Relaxed structures: Fm-3m Pt(100) on I4/mmm NbPd3(001)

2 cells of Pt(100) on 1 of NbPd3(001), with [010] along [100]; the film is strained by −1.0% and −1.0% in the plane and +1.7% along its normal. The learned potential PET-MAD placed the film on the substrate, for up to three pairs of terminations. DFT then relaxed up to 6 Å on each side of the interface, with the rest of the substrate held and the rest of the film rigid, and the same atoms of each slab alone.

The interface (Nb3Pd9Pt12), relaxed in r2SCAN+rVV10:
24
Lattice="3.8963 0 0 0 3.8963 0 0 0 35.84" pbc="T T F"
Pd 1.95 0.003 7.039
Pd 0.002 1.951 7.04
Nb 0.003 0.004 8.888
Pd 1.947 1.95 8.908
Pd 1.95 0.001 10.915
Pd 0.002 1.949 10.915
Pd 0.002 0.001 12.887
Nb 1.95 1.948 12.91
Pd 1.95 0 14.881
Pd 0.002 1.948 14.881
Nb 0.003 0 16.898
Pd 1.951 1.948 16.917
Pt 1.951 0 18.82
Pt 0.003 1.948 18.82
Pt 1.951 1.948 20.845
Pt 0.003 0 20.913
Pt 1.951 0 22.866
Pt 0.003 1.948 22.866
Pt 0.003 0 24.829
Pt 1.951 1.948 24.829
Pt 0.002 1.947 26.82
Pt 1.95 3.895 26.82
Pt 1.95 1.947 28.762
Pt 0.001 3.895 28.762

The strained slab of Fm-3m Pt(100) alone (Pt12), relaxed in r2SCAN+rVV10:
12
Lattice="3.8963 0 0 0 3.8963 0 0 0 23.04" pbc="T T F"
Pt 1.955 0.003 6.636
Pt 0.006 1.951 6.636
Pt 0.007 0.003 8.564
Pt 1.955 1.951 8.564
Pt 1.955 0.003 10.536
Pt 0.007 1.951 10.536
Pt 0.007 0.002 12.512
Pt 1.956 1.95 12.512
Pt 1.955 0.001 14.503
Pt 0.007 1.95 14.503
Pt 0.006 0.002 16.445
Pt 1.954 1.95 16.445
